Relaxed structures from a DFT study of the reaction N-H* + AlMe2(OiPr) → N-AlMe(OiPr)* + CH4 (first ligand exchange) on AlN(10-10), with one NH2 on each top Al and one H on each top N

They can include metastable forms and reference structures, such as a clean host or a free molecule. Learned potentials proposed many of the starting structures, and made any amorphous part.

A slab (Al48H36N60), relaxed in r2SCAN+rVV10 with the first 72 atoms held:
144
Lattice="10.556 0 0 -4.6852 8.7729 0 0 0 32.5" pbc="T T F"
H 1.182 0.505 6
H 3.919 1.971 6
H 6.657 3.428 6
H -1.161 4.895 6
H 1.577 6.352 6
H 4.315 7.818 6
H 2.739 0.37 6.476
H 5.476 1.83 6.475
H 8.215 3.294 6.476
H 0.396 4.754 6.476
H 3.135 6.218 6.476
H 5.872 7.679 6.476
N 1.778 0.233 6.77
N 4.515 1.695 6.77
N 7.253 3.156 6.771
N -0.566 4.62 6.77
N 2.173 6.081 6.771
N 4.91 7.544 6.77
H 8.093 1.277 7.665
H 0.274 2.738 7.665
H 3.012 4.201 7.665
H 5.75 5.662 7.665
H -2.068 7.125 7.665
H 0.67 8.586 7.665
Al 1.391 0.721 8.49
Al 4.128 2.183 8.49
Al 6.866 3.645 8.49
Al -0.952 5.107 8.49
Al 1.786 6.569 8.49
Al 4.524 8.031 8.49
N 8.298 0.921 8.607
N 0.48 2.384 8.607
N 3.218 3.846 8.607
N 5.956 5.308 8.607
N -1.863 6.77 8.607
N 0.875 8.232 8.607
N 3.023 0.95 9.423
N 5.761 2.412 9.423
N -2.057 3.875 9.423
N 0.681 5.337 9.423
N 3.418 6.799 9.423
N -4.4 8.261 9.423
Al 6.633 0.752 9.457
Al 9.371 2.214 9.457
Al 1.553 3.676 9.457
Al 4.29 5.138 9.457
Al 7.028 6.6 9.457
Al -0.79 8.062 9.457
Al 0.003 0.001 11.213
N 6.924 0.212 11.232
Al 2.741 1.463 11.213
N -0.894 1.674 11.232
Al 5.479 2.925 11.213
N 1.843 3.136 11.232
Al -2.339 4.387 11.213
N 4.581 4.598 11.232
Al 0.398 5.849 11.213
N -3.237 6.06 11.232
Al 3.136 7.311 11.213
N -0.499 7.522 11.232
Al 5.278 0.001 12.131
N 1.648 0.213 12.116
Al 8.016 1.463 12.131
N 4.386 1.676 12.116
Al 0.198 2.925 12.131
N 7.124 3.138 12.116
Al 2.936 4.387 12.131
N -0.694 4.6 12.116
Al 5.673 5.849 12.131
N 2.043 6.062 12.116
Al -2.145 7.311 12.131
N 4.781 7.524 12.116
Al 1.369 0.731 13.905
N 8.295 0.944 13.919
Al 4.107 2.194 13.904
N 0.477 2.407 13.92
Al 6.845 3.656 13.905
N 3.214 3.869 13.92
Al -0.973 5.119 13.906
N 5.952 5.331 13.92
Al 1.764 6.58 13.906
N -1.866 6.793 13.92
Al 4.502 8.042 13.905
N 0.872 8.255 13.919
Al 6.65 0.731 14.821
N 3.015 0.942 14.802
Al -1.168 2.194 14.822
N 5.753 2.405 14.802
Al 1.569 3.657 14.822
N -2.065 3.868 14.804
Al 4.307 5.119 14.822
N 0.672 5.33 14.807
Al -3.511 6.58 14.822
N 3.41 6.791 14.806
Al -0.773 8.042 14.822
N 6.147 8.253 14.804
Al 10.541 0.02 16.578
N 6.933 0.218 16.61
Al 2.723 1.484 16.575
N -0.887 1.68 16.611
Al 5.461 2.946 16.576
N 1.85 3.144 16.612
Al 8.2 4.408 16.579
N 4.588 4.607 16.613
Al 0.382 5.868 16.583
N -3.229 6.068 16.613
Al 3.12 7.33 16.582
N -0.49 7.529 16.611
N 1.651 0.192 17.422
N 4.388 1.653 17.421
N 7.125 3.115 17.422
N -0.692 4.576 17.433
N 2.047 6.039 17.435
N 4.785 7.501 17.433
Al 8.035 1.455 17.54
Al 0.218 2.911 17.546
Al 2.956 4.374 17.547
Al 5.695 5.837 17.547
Al -2.124 7.304 17.542
Al 0.613 8.765 17.542
H 1.445 0.549 18.364
H 4.181 2.007 18.364
H 6.92 3.47 18.365
H -0.899 4.93 18.376
H 1.842 6.397 18.376
H 4.579 7.86 18.374
N 8.412 0.983 19.266
N 0.613 2.408 19.261
N 3.349 3.868 19.262
N 6.091 5.332 19.261
N -1.748 6.829 19.267
N 0.992 8.291 19.266
H 9.374 1.101 19.565
H 1.575 2.549 19.552
H 4.311 4.007 19.553
H 7.051 5.488 19.554
H -0.787 6.964 19.566
H 1.953 8.427 19.565
H 7.815 1.272 20.029
H 0.019 2.666 20.037
H 2.757 4.131 20.038
H 5.494 5.577 20.04
H -2.346 7.12 20.029
H 0.393 8.58 20.028

A slab (Al49C5H49N60O), relaxed in r2SCAN+rVV10 with the first 72 atoms held:
164
Lattice="10.556 0 0 -4.6852 8.7729 0 0 0 32.5" pbc="T T F"
H 1.182 0.505 6
H 3.919 1.971 6
H 6.657 3.428 6
H -1.161 4.895 6
H 1.577 6.352 6
H 4.315 7.818 6
H 2.739 0.37 6.476
H 5.476 1.83 6.475
H 8.215 3.294 6.476
H 0.396 4.754 6.476
H 3.135 6.218 6.476
H 5.872 7.679 6.476
N 1.778 0.233 6.77
N 4.515 1.695 6.77
N 7.253 3.156 6.771
N -0.566 4.62 6.77
N 2.173 6.081 6.771
N 4.91 7.544 6.77
H 8.093 1.277 7.665
H 0.274 2.738 7.665
H 3.012 4.201 7.665
H 5.75 5.662 7.665
H -2.068 7.125 7.665
H 0.67 8.586 7.665
Al 1.391 0.721 8.49
Al 4.128 2.183 8.49
Al 6.866 3.645 8.49
Al -0.952 5.107 8.49
Al 1.786 6.569 8.49
Al 4.524 8.031 8.49
N 8.298 0.921 8.607
N 0.48 2.384 8.607
N 3.218 3.846 8.607
N 5.956 5.308 8.607
N -1.863 6.77 8.607
N 0.875 8.232 8.607
N 3.023 0.95 9.423
N 5.761 2.412 9.423
N -2.057 3.875 9.423
N 0.681 5.337 9.423
N 3.418 6.799 9.423
N -4.4 8.261 9.423
Al 6.633 0.752 9.457
Al 9.371 2.214 9.457
Al 1.553 3.676 9.457
Al 4.29 5.138 9.457
Al 7.028 6.6 9.457
Al -0.79 8.062 9.457
Al 0.003 0.001 11.213
N 6.924 0.212 11.232
Al 2.741 1.463 11.213
N -0.894 1.674 11.232
Al 5.479 2.925 11.213
N 1.843 3.136 11.232
Al -2.339 4.387 11.213
N 4.581 4.598 11.232
Al 0.398 5.849 11.213
N -3.237 6.06 11.232
Al 3.136 7.311 11.213
N -0.499 7.522 11.232
Al 5.278 0.001 12.131
N 1.648 0.213 12.116
Al 8.016 1.463 12.131
N 4.386 1.676 12.116
Al 0.198 2.925 12.131
N 7.124 3.138 12.116
Al 2.936 4.387 12.131
N -0.694 4.6 12.116
Al 5.673 5.849 12.131
N 2.043 6.062 12.116
Al -2.145 7.311 12.131
N 4.781 7.524 12.116
Al 1.37 0.733 13.906
N 8.293 0.942 13.918
Al 4.107 2.196 13.907
N 0.476 2.406 13.919
Al 6.844 3.656 13.907
N 3.214 3.869 13.92
Al -0.973 5.117 13.906
N 5.95 5.33 13.92
Al 1.766 6.581 13.903
N -1.866 6.791 13.918
Al 4.505 8.042 13.908
N 0.872 8.255 13.917
Al 6.647 0.733 14.817
N 3.018 0.945 14.808
Al -1.171 2.191 14.82
N 5.751 2.406 14.814
Al 1.57 3.653 14.823
N -2.065 3.865 14.801
Al 4.307 5.115 14.827
N 0.677 5.33 14.802
Al -3.512 6.58 14.821
N 3.41 6.791 14.806
Al -0.776 8.044 14.813
N -4.404 8.255 14.806
Al 0.002 0.024 16.587
N 6.917 0.218 16.609
Al 2.717 1.477 16.587
N 9.662 1.672 16.604
Al 5.472 2.952 16.594
N 1.848 3.133 16.61
Al 8.196 4.403 16.578
N 4.584 4.597 16.619
Al 0.38 5.871 16.572
N -3.235 6.06 16.605
Al 3.125 7.337 16.577
N -0.492 7.533 16.6
N 1.671 0.178 17.441
N 4.388 1.663 17.446
N 7.137 3.108 17.439
N -0.689 4.58 17.404
N 2.052 6.035 17.428
N 4.788 7.51 17.414
Al 8.038 1.441 17.548
Al 0.202 2.908 17.536
Al 5.688 5.838 17.548
Al -2.127 7.273 17.55
Al 0.595 8.769 17.504
Al 2.953 4.356 17.553
H 1.478 0.549 18.384
H 4.208 1.91 18.422
H 6.955 3.515 18.37
H -0.822 4.938 18.356
H 1.9 6.328 18.393
H 4.582 7.816 18.371
N 0.492 2.384 19.244
N -1.718 6.736 19.245
N 8.285 0.852 19.263
N 3.142 4.038 19.33
N 5.989 5.328 19.263
N 0.847 8.315 19.324
H 0.371 7.417 19.482
H 1.852 8.195 19.489
H 9.236 0.834 19.615
H 1.362 2.728 19.636
H -2.205 5.942 19.641
H 5.175 4.94 19.728
H 3.65 3.316 19.822
H 6.433 5.967 19.909
H -1.725 7.478 19.948
H 7.714 1.24 20.004
H -0.221 2.462 19.956
H 2.661 4.592 20.025
H 5.934 2.809 20.171
H -3.947 8.652 20.477
O 3.26 0.496 20.766
Al 5.004 0.445 21.019
C 5.791 2.264 21.11
H 1.9 1.847 21.489
C -3.619 8.651 21.519
H 6.764 2.277 21.616
C 2.246 0.823 21.699
H 5.147 2.909 21.721
H -3.33 7.633 21.797
H 0.222 0.175 22.147
H 2.065 7.693 22.155
H 0.468 6.974 22.32
C 1.009 7.928 22.343
C 2.744 0.784 23.138
H 3.584 1.468 23.287
H 0.959 8.288 23.375
H -1.615 8.55 23.405
H 1.949 1.082 23.826

A slab (Al49C5H49N60O), relaxed in r2SCAN+rVV10 with the first 72 atoms held:
164
Lattice="10.556 0 0 -4.6852 8.7729 0 0 0 32.5" pbc="T T F"
H 1.182 0.505 6
H 3.919 1.971 6
H 6.657 3.428 6
H -1.161 4.895 6
H 1.577 6.352 6
H 4.315 7.818 6
H 2.739 0.37 6.476
H 5.476 1.83 6.475
H 8.215 3.294 6.476
H 0.396 4.754 6.476
H 3.135 6.218 6.476
H 5.872 7.679 6.476
N 1.778 0.233 6.77
N 4.515 1.695 6.77
N 7.253 3.156 6.771
N -0.566 4.62 6.77
N 2.173 6.081 6.771
N 4.91 7.544 6.77
H 8.093 1.277 7.665
H 0.274 2.738 7.665
H 3.012 4.201 7.665
H 5.75 5.662 7.665
H -2.068 7.125 7.665
H 0.67 8.586 7.665
Al 1.391 0.721 8.49
Al 4.128 2.183 8.49
Al 6.866 3.645 8.49
Al -0.952 5.107 8.49
Al 1.786 6.569 8.49
Al 4.524 8.031 8.49
N 8.298 0.921 8.607
N 0.48 2.384 8.607
N 3.218 3.846 8.607
N 5.956 5.308 8.607
N -1.863 6.77 8.607
N 0.875 8.232 8.607
N 3.023 0.95 9.423
N 5.761 2.412 9.423
N -2.057 3.875 9.423
N 0.681 5.337 9.423
N 3.418 6.799 9.423
N -4.4 8.261 9.423
Al 6.633 0.752 9.457
Al 9.371 2.214 9.457
Al 1.553 3.676 9.457
Al 4.29 5.138 9.457
Al 7.028 6.6 9.457
Al -0.79 8.062 9.457
Al 0.003 0.001 11.213
N 6.924 0.212 11.232
Al 2.741 1.463 11.213
N -0.894 1.674 11.232
Al 5.479 2.925 11.213
N 1.843 3.136 11.232
Al -2.339 4.387 11.213
N 4.581 4.598 11.232
Al 0.398 5.849 11.213
N -3.237 6.06 11.232
Al 3.136 7.311 11.213
N -0.499 7.522 11.232
Al 5.278 0.001 12.131
N 1.648 0.213 12.116
Al 8.016 1.463 12.131
N 4.386 1.676 12.116
Al 0.198 2.925 12.131
N 7.124 3.138 12.116
Al 2.936 4.387 12.131
N -0.694 4.6 12.116
Al 5.673 5.849 12.131
N 2.043 6.062 12.116
Al -2.145 7.311 12.131
N 4.781 7.524 12.116
Al 1.37 0.732 13.906
N 8.293 0.942 13.92
Al 4.108 2.196 13.908
N 0.476 2.405 13.917
Al 6.845 3.657 13.907
N 3.215 3.869 13.921
Al -0.974 5.117 13.905
N 5.951 5.33 13.918
Al 1.766 6.58 13.905
N -1.867 6.791 13.919
Al 4.505 8.042 13.906
N 0.872 8.255 13.918
Al 6.647 0.733 14.819
N 3.017 0.943 14.806
Al -1.169 2.192 14.82
N 5.754 2.407 14.813
Al 1.568 3.652 14.82
N -2.065 3.865 14.805
Al 4.309 5.117 14.827
N 0.674 5.329 14.801
Al -3.513 6.578 14.822
N 3.412 6.792 14.804
Al -0.776 8.043 14.815
N -4.404 8.255 14.806
Al -0.004 0.023 16.584
N 6.916 0.218 16.613
Al 2.729 1.479 16.585
N -0.891 1.677 16.604
Al 5.462 2.945 16.592
N 1.845 3.13 16.606
Al -2.352 4.408 16.581
N 4.589 4.599 16.619
Al 0.376 5.869 16.573
N 7.316 6.056 16.606
Al 3.128 7.338 16.576
N -0.495 7.532 16.604
N 1.667 0.182 17.431
N 4.393 1.655 17.445
N 7.135 3.114 17.437
N -0.687 4.574 17.426
N 2.049 6.043 17.403
N 4.793 7.508 17.423
Al 8.04 1.435 17.538
Al 0.215 2.908 17.545
Al 2.946 4.361 17.535
Al -2.129 7.274 17.542
Al 0.591 8.769 17.52
Al 5.681 5.836 17.561
H 1.489 0.48 18.395
H 4.164 2.033 18.379
H 7.011 3.422 18.405
H -0.844 4.974 18.363
H 1.919 6.28 18.386
H 4.559 7.858 18.363
N 8.335 0.854 19.244
N -1.749 6.726 19.241
N 0.485 2.403 19.269
N 3.226 3.887 19.257
N 5.889 5.51 19.33
N 0.848 8.287 19.338
H 0.36 7.398 19.498
H 1.844 8.124 19.501
H 9.278 1.045 19.575
H 1.405 2.187 19.63
H -2.461 6.094 19.6
H 3.953 4.398 19.741
H 5.794 2.681 19.906
H 2.451 3.757 19.891
H 5.957 4.649 19.854
H -1.676 7.477 19.931
H 7.709 1.115 19.996
H -0.069 2.755 20.037
H 5.89 6.275 19.992
H -3.952 8.676 20.568
O 3.285 0.44 20.839
C 5.781 2.317 20.938
Al 5.037 0.475 21.016
H 6.786 2.438 21.355
H 5.124 2.998 21.49
H 1.97 1.824 21.589
C -3.599 8.644 21.602
C 2.292 0.785 21.781
H -3.321 7.614 21.846
H 2.21 7.877 22.171
H 0.262 0.17 22.253
H 0.66 7.088 22.425
C 1.149 8.068 22.38
C 2.801 0.728 23.216
H 3.648 1.404 23.36
H 1.109 8.483 23.392
H -1.561 8.488 23.465
H 2.016 1.025 23.914

A slab (Al49C5H49N60O), relaxed in r2SCAN+rVV10 with the first 72 atoms held:
164
Lattice="10.556 0 0 -4.6852 8.7729 0 0 0 32.5" pbc="T T F"
H 1.182 0.505 6
H 3.919 1.971 6
H 6.657 3.428 6
H -1.161 4.895 6
H 1.577 6.352 6
H 4.315 7.818 6
H 2.739 0.37 6.476
H 5.476 1.83 6.475
H 8.215 3.294 6.476
H 0.396 4.754 6.476
H 3.135 6.218 6.476
H 5.872 7.679 6.476
N 1.778 0.233 6.77
N 4.515 1.695 6.77
N 7.253 3.156 6.771
N -0.566 4.62 6.77
N 2.173 6.081 6.771
N 4.91 7.544 6.77
H 8.093 1.277 7.665
H 0.274 2.738 7.665
H 3.012 4.201 7.665
H 5.75 5.662 7.665
H -2.068 7.125 7.665
H 0.67 8.586 7.665
Al 1.391 0.721 8.49
Al 4.128 2.183 8.49
Al 6.866 3.645 8.49
Al -0.952 5.107 8.49
Al 1.786 6.569 8.49
Al 4.524 8.031 8.49
N 8.298 0.921 8.607
N 0.48 2.384 8.607
N 3.218 3.846 8.607
N 5.956 5.308 8.607
N -1.863 6.77 8.607
N 0.875 8.232 8.607
N 3.023 0.95 9.423
N 5.761 2.412 9.423
N -2.057 3.875 9.423
N 0.681 5.337 9.423
N 3.418 6.799 9.423
N -4.4 8.261 9.423
Al 6.633 0.752 9.457
Al 9.371 2.214 9.457
Al 1.553 3.676 9.457
Al 4.29 5.138 9.457
Al 7.028 6.6 9.457
Al -0.79 8.062 9.457
Al 0.003 0.001 11.213
N 6.924 0.212 11.232
Al 2.741 1.463 11.213
N -0.894 1.674 11.232
Al 5.479 2.925 11.213
N 1.843 3.136 11.232
Al -2.339 4.387 11.213
N 4.581 4.598 11.232
Al 0.398 5.849 11.213
N -3.237 6.06 11.232
Al 3.136 7.311 11.213
N -0.499 7.522 11.232
Al 5.278 0.001 12.131
N 1.648 0.213 12.116
Al 8.016 1.463 12.131
N 4.386 1.676 12.116
Al 0.198 2.925 12.131
N 7.124 3.138 12.116
Al 2.936 4.387 12.131
N -0.694 4.6 12.116
Al 5.673 5.849 12.131
N 2.043 6.062 12.116
Al -2.145 7.311 12.131
N 4.781 7.524 12.116
Al 1.372 0.736 13.904
N 8.295 0.946 13.919
Al 4.108 2.194 13.909
N 0.478 2.409 13.921
Al 6.843 3.657 13.907
N 3.215 3.867 13.924
Al -0.976 5.116 13.908
N 5.948 5.33 13.92
Al 1.764 6.579 13.902
N -1.867 6.792 13.919
Al 4.504 8.044 13.904
N 0.87 8.255 13.918
Al 6.647 0.735 14.816
N 3.015 0.946 14.814
Al -1.17 2.201 14.821
N 5.751 2.409 14.817
Al 1.571 3.654 14.826
N 8.482 3.868 14.809
Al 4.308 5.114 14.827
N 0.675 5.326 14.799
Al -3.514 6.581 14.819
N 3.412 6.786 14.795
Al -0.775 8.043 14.819
N -4.402 8.259 14.796
Al -0.01 0.038 16.566
N 6.927 0.219 16.596
Al 2.73 1.474 16.594
N -0.879 1.695 16.607
Al 5.47 2.941 16.599
N 1.86 3.133 16.627
Al 8.192 4.411 16.591
N 4.587 4.596 16.632
Al 0.377 5.871 16.571
N 7.305 6.064 16.606
Al 3.118 7.337 16.561
N -0.498 7.532 16.603
N 1.653 0.184 17.438
N 4.396 1.647 17.447
N -0.692 4.582 17.405
N 2.052 6.039 17.414
N 4.78 7.535 17.385
Al 8.043 1.435 17.533
Al 0.21 2.937 17.55
N 7.129 3.114 17.458
Al 2.947 4.373 17.533
Al 5.667 5.876 17.543
Al -2.127 7.271 17.538
Al 0.623 8.742 17.538
H -0.911 5.001 18.328
H 1.814 6.409 18.346
H 4.549 7.891 18.325
H 1.461 0.47 18.402
H 4.262 1.919 18.424
H 6.968 3.369 18.439
N 8.413 0.871 19.23
N -1.772 6.659 19.205
N 0.994 8.192 19.237
N 0.492 2.621 19.311
N 5.71 5.643 19.335
N 3.207 4.132 19.405
H 1.96 8.295 19.528
H 9.316 1.184 19.578
H 3.836 4.939 19.586
H 1.308 2.221 19.749
H -0.972 6.975 19.735
H 2.292 4.379 19.791
H -2.529 6.418 19.828
H 3.044 0.623 19.906
H 7.73 1.075 19.948
H 5.895 4.789 19.854
H -0.089 3.023 20.033
H 5.769 6.435 19.961
H 0.427 8.511 20.013
H 8.311 2.941 20.749
O 5.634 3.025 20.685
C 3.104 1.171 20.851
Al 3.868 3.005 20.907
H 7.784 4.609 20.985
H 2.102 1.132 21.295
H 3.722 0.546 21.508
C 7.843 3.628 21.457
C 6.461 3.12 21.842
H 6.953 1.01 21.913
H 8.484 3.712 22.337
H 6.02 3.851 22.539
C 3.285 4.031 22.487
H 2.192 4.12 22.518
H 3.678 5.054 22.502
C 6.538 1.783 22.566
H 5.545 1.456 22.884
H 3.575 3.572 23.438
H 7.169 1.854 23.455

A slab (Al49C5H49N60O), relaxed in r2SCAN+rVV10 with the first 72 atoms held:
164
Lattice="10.556 0 0 -4.6852 8.7729 0 0 0 32.5" pbc="T T F"
H 1.182 0.505 6
H 3.92 1.971 6
H 6.657 3.428 6
H -1.161 4.895 6
H 1.577 6.352 6
H 4.315 7.818 6
H 2.739 0.37 6.476
H 5.476 1.83 6.475
H 8.215 3.294 6.476
H 0.396 4.754 6.476
H 3.135 6.218 6.476
H 5.872 7.679 6.476
N 1.778 0.233 6.77
N 4.515 1.695 6.77
N 7.253 3.156 6.77
N -0.566 4.62 6.77
N 2.173 6.081 6.771
N 4.91 7.544 6.77
H 8.093 1.277 7.665
H 0.274 2.738 7.665
H 3.012 4.201 7.665
H 5.75 5.662 7.665
H -2.068 7.125 7.665
H 0.67 8.586 7.665
Al 1.391 0.721 8.49
Al 4.128 2.183 8.49
Al 6.866 3.645 8.49
Al -0.952 5.107 8.49
Al 1.786 6.569 8.49
Al 4.524 8.031 8.49
N 8.298 0.921 8.608
N 0.48 2.384 8.607
N 3.218 3.846 8.607
N 5.956 5.308 8.607
N -1.863 6.77 8.607
N 0.875 8.232 8.607
N 3.023 0.95 9.423
N 5.761 2.412 9.423
N -2.057 3.875 9.423
N 0.681 5.337 9.423
N 3.418 6.799 9.423
N -4.4 8.261 9.423
Al 6.633 0.752 9.457
Al 9.371 2.214 9.457
Al 1.553 3.676 9.457
Al 4.29 5.138 9.457
Al 7.028 6.6 9.457
Al -0.79 8.062 9.457
Al 0.003 0.001 11.213
N 6.924 0.212 11.232
Al 2.741 1.463 11.213
N -0.894 1.674 11.232
Al 5.479 2.925 11.213
N 1.844 3.136 11.232
Al -2.339 4.387 11.213
N 4.581 4.598 11.232
Al 0.398 5.849 11.213
N -3.237 6.06 11.232
Al 3.136 7.311 11.213
N -0.499 7.522 11.232
Al 5.278 0.001 12.131
N 1.648 0.214 12.116
Al 8.016 1.463 12.131
N 4.386 1.676 12.116
Al 0.198 2.925 12.131
N 7.124 3.138 12.116
Al 2.936 4.387 12.131
N -0.694 4.6 12.116
Al 5.673 5.849 12.131
N 2.043 6.062 12.116
Al -2.145 7.311 12.131
N 4.781 7.524 12.116
Al 1.37 0.734 13.906
N 8.295 0.943 13.918
Al 4.107 2.193 13.91
N 0.478 2.408 13.919
Al 6.841 3.656 13.904
N 3.217 3.867 13.923
Al -0.973 5.116 13.904
N 5.947 5.33 13.922
Al 1.767 6.581 13.902
N -1.868 6.791 13.919
Al 4.506 8.043 13.909
N 0.872 8.257 13.918
Al 6.65 0.734 14.819
N 3.014 0.944 14.811
Al -1.168 2.195 14.821
N 5.751 2.409 14.818
Al 1.572 3.652 14.824
N 8.484 3.864 14.793
Al 4.306 5.113 14.831
N 0.68 5.327 14.792
Al -3.516 6.583 14.819
N 3.413 6.787 14.803
Al -0.776 8.043 14.817
N -4.403 8.26 14.809
Al -0.003 0.033 16.589
N 6.931 0.218 16.603
Al 2.726 1.468 16.594
N -0.88 1.686 16.606
Al 5.463 2.943 16.599
N 1.857 3.129 16.62
Al 8.195 4.414 16.563
N 4.58 4.597 16.639
Al 0.38 5.873 16.561
N 7.302 6.063 16.605
Al 3.121 7.334 16.573
N -0.497 7.531 16.599
N 4.391 1.649 17.44
N 7.135 3.12 17.436
N -0.697 4.586 17.369
N 2.048 6.038 17.422
N 4.781 7.525 17.411
N 1.663 0.179 17.459
Al 8.047 1.436 17.54
Al 0.202 2.946 17.541
Al 2.936 4.362 17.543
Al 5.671 5.867 17.545
Al -2.121 7.265 17.544
Al 0.617 8.746 17.529
H -0.911 5.002 18.295
H 4.552 7.899 18.346
H 1.547 0.486 18.431
H 4.222 1.889 18.42
H 7.022 3.412 18.408
H 1.808 6.399 18.355
N 8.439 0.91 19.245
N -1.74 6.599 19.19
N 0.929 8.233 19.249
N 0.454 2.711 19.305
N 5.736 5.612 19.347
N 3.182 4.104 19.415
H 9.346 1.265 19.544
H 3.874 4.85 19.615
H 1.873 8.347 19.601
H -0.936 6.927 19.708
H 1.216 2.224 19.771
H 2.282 4.423 19.784
H -2.474 6.316 19.822
H 6.04 2.384 19.914
H 6.107 4.831 19.869
H 7.795 1.087 20.006
H -0.143 3.138 19.999
H 5.75 6.422 19.954
H 0.309 8.62 19.953
O 2.775 1.387 20.509
H -2.701 8.315 20.805
C 5.608 2.582 20.901
Al 3.643 2.878 20.913
C 2.287 0.403 21.415
H 6.166 3.412 21.351
H 0.264 1.182 21.507
H 5.849 1.701 21.507
H -0.442 8.321 21.841
C 1.065 0.889 22.187
H 1.914 4.111 22.433
C -1.31 8.711 22.375
C 2.987 3.888 22.476
H 3.501 4.855 22.551
H 0.686 0.093 22.831
H 1.318 1.745 22.815
H 3.706 0.766 23.008
H -1.684 7.919 23.028
H 3.159 3.381 23.431

A slab (Al48H36N60), relaxed in r2SCAN+rVV10 with the first 72 atoms held:
144
Lattice="10.556 0 0 -4.6852 8.7729 0 0 0 32.5" pbc="T T F"
H 1.182 0.505 6
H 3.92 1.971 6
H 6.657 3.428 6
H -1.161 4.895 6
H 1.577 6.352 6
H 4.315 7.818 6
H 2.739 0.37 6.476
H 5.476 1.83 6.475
H 8.215 3.294 6.476
H 0.396 4.754 6.476
H 3.135 6.218 6.476
H 5.872 7.679 6.476
N 1.778 0.233 6.77
N 4.515 1.695 6.77
N 7.253 3.156 6.77
N -0.566 4.62 6.77
N 2.173 6.081 6.771
N 4.91 7.544 6.77
H 8.093 1.277 7.665
H 0.274 2.738 7.665
H 3.012 4.201 7.665
H 5.75 5.662 7.665
H -2.068 7.125 7.665
H 0.67 8.586 7.665
Al 1.391 0.721 8.49
Al 4.128 2.183 8.49
Al 6.866 3.645 8.49
Al -0.952 5.107 8.49
Al 1.786 6.569 8.49
Al 4.524 8.031 8.49
N 8.298 0.921 8.608
N 0.48 2.384 8.607
N 3.218 3.846 8.607
N 5.956 5.308 8.607
N -1.863 6.77 8.607
N 0.875 8.232 8.607
N 3.023 0.95 9.423
N 5.761 2.412 9.423
N -2.057 3.875 9.423
N 0.681 5.337 9.423
N 3.418 6.799 9.423
N -4.4 8.261 9.423
Al 6.633 0.752 9.457
Al 9.371 2.214 9.457
Al 1.553 3.676 9.457
Al 4.29 5.138 9.457
Al 7.028 6.6 9.457
Al -0.79 8.062 9.457
Al 0.003 0.001 11.213
N 6.924 0.212 11.232
Al 2.741 1.463 11.213
N -0.894 1.674 11.232
Al 5.479 2.925 11.213
N 1.844 3.136 11.232
Al -2.339 4.387 11.213
N 4.581 4.598 11.232
Al 0.398 5.849 11.213
N -3.237 6.06 11.232
Al 3.136 7.311 11.213
N -0.499 7.522 11.232
Al 5.278 0.001 12.131
N 1.648 0.214 12.116
Al 8.016 1.463 12.131
N 4.386 1.676 12.116
Al 0.198 2.925 12.131
N 7.124 3.138 12.116
Al 2.936 4.387 12.131
N -0.694 4.6 12.116
Al 5.673 5.849 12.131
N 2.043 6.062 12.116
Al -2.145 7.311 12.131
N 4.781 7.524 12.116
Al 1.369 0.734 13.905
N 8.295 0.944 13.921
Al 4.108 2.195 13.906
N 0.475 2.406 13.921
Al 6.846 3.656 13.906
N 3.213 3.867 13.921
Al -0.972 5.118 13.906
N 5.95 5.33 13.919
Al 1.766 6.581 13.906
N -1.867 6.792 13.919
Al 4.503 8.043 13.906
N 0.871 8.255 13.918
Al 6.649 0.73 14.822
N 3.014 0.944 14.806
Al -1.169 2.193 14.825
N 5.754 2.405 14.806
Al 1.568 3.654 14.825
N -2.064 3.867 14.803
Al 4.306 5.117 14.822
N 0.675 5.33 14.803
Al -3.514 6.58 14.819
N 3.412 6.792 14.805
Al -0.774 8.043 14.819
N -4.406 8.256 14.806
Al 10.542 0.021 16.58
N 6.927 0.214 16.611
Al 2.731 1.486 16.581
N -0.89 1.676 16.616
Al 5.461 2.943 16.582
N 1.843 3.135 16.617
Al -2.355 4.409 16.577
N 4.581 4.599 16.611
Al 0.385 5.873 16.578
N 7.313 6.063 16.605
Al 3.128 7.334 16.581
N -0.495 7.531 16.606
N 1.659 0.19 17.426
N 4.391 1.652 17.432
N 7.13 3.118 17.425
N -0.684 4.576 17.421
N 2.054 6.045 17.424
N 4.796 7.505 17.432
Al 8.026 1.443 17.547
Al 0.207 2.912 17.549
Al 2.948 4.37 17.547
Al 5.678 5.829 17.544
Al -2.124 7.275 17.529
Al 0.609 8.759 17.544
H -0.902 4.988 18.34
H 1.523 0.435 18.407
H 4.209 2.047 18.367
H 6.988 3.482 18.374
H 1.833 6.366 18.374
H 4.567 7.876 18.366
N -1.853 6.771 19.243
N 8.348 0.907 19.267
N 0.392 2.569 19.332
N 3.216 3.811 19.269
N 5.943 5.309 19.276
N 0.897 8.252 19.276
H 9.19 1.345 19.635
H 2.371 3.39 19.647
H 5.419 4.52 19.632
H 1.846 8.256 19.626
H 0.85 1.815 19.82
H -2.475 6.163 19.754
H -1.001 6.952 19.751
H 3.533 4.493 19.946
H 7.62 1.039 19.957
H 0.016 3.204 20.022
H 6 5.994 20.018
H 0.299 8.59 20.018
